Computed properties of ScNi6Si6 (P6/mmm)

The starting structure is a guess, made by putting other elements into a structure that a learned potential had relaxed, and scaling its cell.

Method
We optimised the atoms and lattice with plane-wave r2SCAN in our DFT code, keeping the symmetry. For comparison we relaxed it with PBEsol (our DFT code), the machine-learned potential SevenNet-0 and the hybrid HSE06 (our DFT code).

Computing times, on virtual CPUs of a shared AMD EPYC server
Method | k-points | One run
r2SCAN (our DFT code) | 7×7×4 | 41 s on 1 CPU
r2SCAN (VASP) | 7×7×4 | not given
PBEsol (our DFT code) | 7×7×4 | 27 s on 1 CPU
OFR2 (VASP) | 7×7×4 | not given
rSCAN (GPAW) | 7×7×4 | not given
HSE06 (our DFT code) | 7×7×4 | 78 s on 6 CPUs
SevenNet-0 | n/a | under 1 s on 1 CPU
One run is the wall time to compute the 13-atom cell from scratch, at fixed geometry with those k-points, plus any analysis of its bands, orbitals and charges, which differs between methods.

The properties listed below are for a state with no moment on Ni. HSE06 tends to make a metal's bands too wide and its moments too large, so a GGA is often nearer to measurement. The density of states is a broadened average over interpolated bands, and can be 20% or more from the value at the Fermi level itself.

Structure
The crystal is hexagonal (P6/mmm). Its primitive cell in extended XYZ format, in Å:
13
Lattice="4.9015 0 0 -2.4508 4.2449 0 0 0 7.5263" pbc="T T T"
Si 0 2.83 0
Si 2.451 1.415 0
Si 0 2.83 3.763
Si 2.451 1.415 3.763
Si 0 0 2.596
Si 0 0 4.93
Sc 0 0 0
Ni 2.451 0 1.883
Ni 2.451 0 5.644
Ni 1.225 2.122 1.883
Ni 1.225 2.122 5.644
Ni -1.225 2.122 1.883
Ni -1.225 2.122 5.644

Properties
Property | Method and value
Formation energy (eV/atom) | r2SCAN gives −0.551, PBEsol gives −0.667, SevenNet-0 gives −0.593, HSE06 gives −0.586
Bulk modulus (GPa) | PBEsol gives 189, SevenNet-0 gives 164, HSE06 gives 185
Density of states within 0.4 eV of E_F (states/eV per atom) | r2SCAN gives 0.47, PBEsol gives 0.50, HSE06 gives 0.30
Shear modulus (GPa) | PBEsol gives 95, SevenNet-0 gives 59, HSE06 gives 89

Stability
At 0 K, PBEsol finds it unstable, with imaginary vibration at the zone centre (down to 35i cm⁻¹).